Relaxed structures: BaPd2AsSb

In BaPd2AsSb, a fraction x of the Sb atoms was replaced by Bi. Every composition used one cell of 20 atoms with 4 of these sites, and the atoms and the lattice relaxed.

BaPd2AsSb (Fmmm), relaxed in r2SCAN (VASP):
{"group": "Fmmm", "cell": {"a": 6.57, "b": 6.572, "c": 21.342}, "sites": [["As", "8f", 0.25, 0.25, 0.25], ["Ba", "8i", 0, 0, 0.13], ["Pd", "8e", 0.25, 0.25, 0], ["Pd", "8i", 0, 0, 0.2997], ["Sb", "8i", 0, 0, 0.4295]]}

BaPd2AsSb (started in Fmmm), relaxed in PBEsol (VASP) (doubtful: it relaxed to a cell whose proportions differ from the given one's by over 8%):
{"group": "I4/mmm", "cell": {"a": 4.574, "c": 21.202}, "sites": [["As", "4d", 0, 0.5, 0.25], ["Ba", "4e", 0, 0, 0.13], ["Pd", "4c", 0, 0.5, 0], ["Pd", "4e", 0, 0, 0.3016], ["Sb", "4e", 0, 0, 0.4288]]}

Ba4Pd8As4BiSb3 (Amm2), relaxed in PBEsol (VASP) (doubtful: it relaxed to a cell whose proportions differ from the given one's by over 8%):
{"group": "Amm2", "cell": {"a": 6.492, "b": 6.492, "c": 21.276}, "sites": [["As", "8f", 0.2511, 0.2483, 0.7494], ["Ba", "2a", 0, 0, 0.1294], ["Ba", "2a", 0, 0, 0.869], ["Ba", "2b", 0.5, 0, 0.369], ["Ba", "2b", 0.5, 0, 0.6302], ["Bi", "2a", 0, 0, 0.4272], ["Pd", "2a", 0, 0, 0.2967], ["Pd", "2a", 0, 0, 0.6981], ["Pd", "2b", 0.5, 0, 0.1989], ["Pd", "2b", 0.5, 0, 0.8024], ["Pd", "8f", 0.2543, 0.2478, 0.0019], ["Sb", "2a", 0, 0, 0.5714], ["Sb", "2b", 0.5, 0, 0.0726], ["Sb", "2b", 0.5, 0, 0.9296]]}

Ba2Pd4As2BiSb (Cmcm), relaxed in PBEsol (VASP) (doubtful: it relaxed to a cell whose proportions differ from the given one's by over 8%):
{"group": "Cmcm", "cell": {"a": 6.516, "b": 21.343, "c": 6.515}, "sites": [["As", "8e", 0.2465, 0.5, 0], ["Ba", "4c", 0, 0.1196, 0.75], ["Ba", "4c", 0, 0.3811, 0.75], ["Bi", "4c", 0, 0.1758, 0.25], ["Pd", "4c", 0, 0.0461, 0.25], ["Pd", "4c", 0, 0.4474, 0.25], ["Pd", "8d", 0.25, 0.25, 0], ["Sb", "4c", 0, 0.3204, 0.25]]}

Ba4Pd8As4Bi3Sb (Amm2), relaxed in PBEsol (VASP) (doubtful: it relaxed to a cell whose proportions differ from the given one's by over 8%):
{"group": "Amm2", "cell": {"a": 6.539, "b": 6.539, "c": 21.42}, "sites": [["As", "8f", 0.2489, 0.2482, 0.7494], ["Ba", "2a", 0, 0, 0.1306], ["Ba", "2a", 0, 0, 0.8676], ["Ba", "2b", 0.5, 0, 0.3684], ["Ba", "2b", 0.5, 0, 0.6306], ["Bi", "2a", 0, 0, 0.4266], ["Bi", "2b", 0.5, 0, 0.0742], ["Bi", "2b", 0.5, 0, 0.9281], ["Pd", "2a", 0, 0, 0.2967], ["Pd", "2a", 0, 0, 0.6979], ["Pd", "2b", 0.5, 0, 0.2034], ["Pd", "2b", 0.5, 0, 0.7977], ["Pd", "8f", 0.2457, 0.247, 0.5022], ["Sb", "2a", 0, 0, 0.5719]]}

BaPd2AsBi (Fmmm), relaxed in r2SCAN (VASP):
{"group": "Fmmm", "cell": {"a": 6.672, "b": 6.673, "c": 21.617}, "sites": [["As", "8f", 0.25, 0.25, 0.25], ["Ba", "8i", 0, 0, 0.1316], ["Bi", "8i", 0, 0, 0.4273], ["Pd", "8e", 0.25, 0.25, 0], ["Pd", "8i", 0, 0, 0.2947]]}

BaPd2AsBi (started in Fmmm), relaxed in PBEsol (VASP) (doubtful: it relaxed to a cell whose proportions differ from the given one's by over 8%):
{"group": "I4/mmm", "cell": {"a": 4.639, "c": 21.495}, "sites": [["As", "4d", 0, 0.5, 0.25], ["Ba", "4e", 0, 0, 0.1318], ["Bi", "4e", 0, 0, 0.4266], ["Pd", "4c", 0, 0.5, 0], ["Pd", "4e", 0, 0, 0.2971]]}
